Computed properties of Ti6SnGeN2 (C2/m)

This crystal was built from Ti3GeN (Cmcm; itself a constructed crystal) by making a 2 + 2 superlattice of Ge and Sn (001) planes (on the ordered crystal's own axes).

Method
Our DFT code relaxed the cell in r2SCAN, with our DFT code's soft PAW datasets, plane waves to 500 eV, Gaussian smearing of 0.1 eV. A copy was also relaxed with the hybrid HSE06 (our DFT code) and PBEsol (our DFT code).

Computing times, on virtual CPUs of a shared AMD EPYC server
Method | k-points | One run
r2SCAN (our DFT code) | 9×9×2 | 1.9 min on 2 CPUs
r2SCAN (GPAW) | 9×9×2 | not given
PBEsol (our DFT code) | 9×9×2 | 2.5 min on 1 CPU
r2SCAN+SOC (our DFT code) | 9×9×2 | 92 s on 6 CPUs
HISS+SOC (our DFT code) | 9×9×2 | 14 min on 16 CPUs
HSE06 (our DFT code) | 9×9×2 | 90 s on 12 CPUs
One run is the wall time to compute the 20-atom cell from scratch, at fixed geometry with those k-points, plus any analysis of its bands, orbitals and charges, which differs between methods.

HSE06 tends to make a metal's bands too wide and its moments too large, so a GGA is often nearer to measurement. The density of states is a broadened average over interpolated bands, and can be 20% or more from the value at the Fermi level itself.

Structure
{"space_group": "C2/m (No. 12)", "abc_angstrom": [10.873, 3.153, 16.501], "angles": [90, 90.19, 90], "sites": [["N", "4i", 0.0022, 0, 0.7436], ["N", "2a", 0, 0, 0], ["N", "2c", 0, 0, 0.5], ["Ti", "4i", 0.0304, 0, 0.8714], ["Ti", "4i", 0.0494, 0, 0.3792], ["Ti", "4i", 0.6192, 0, 0.2386], ["Ti", "4i", 0.3772, 0, 0.2806], ["Ti", "4i", 0.6192, 0, 0.0172], ["Ti", "4i", 0.3754, 0, 0.4768], ["Sn", "4i", 0.2536, 0, 0.1292], ["Ge", "4i", 0.2558, 0, 0.6212]]}

Stability
At 0 K, PBEsol finds no imaginary vibration at the zone centre.

Properties
Property | Method and value
Formation energy (eV/atom) | r2SCAN gives −1.165, HSE06 gives −1.135, PBEsol gives −1.189
Volume per atom (Å³) | r2SCAN gives 14.14, HSE06 gives 13.94, PBEsol gives 13.85
Bulk modulus (GPa) | PBEsol gives 163
Density of states within 0.4 eV of E_F (states/eV per atom) | r2SCAN gives 0.58, HSE06 gives 0.42, PBEsol gives 0.61

It has no band gap in r2SCAN, and the states at the Fermi level are mainly Ti d. It has none in HISS+SOC or HSE06 either.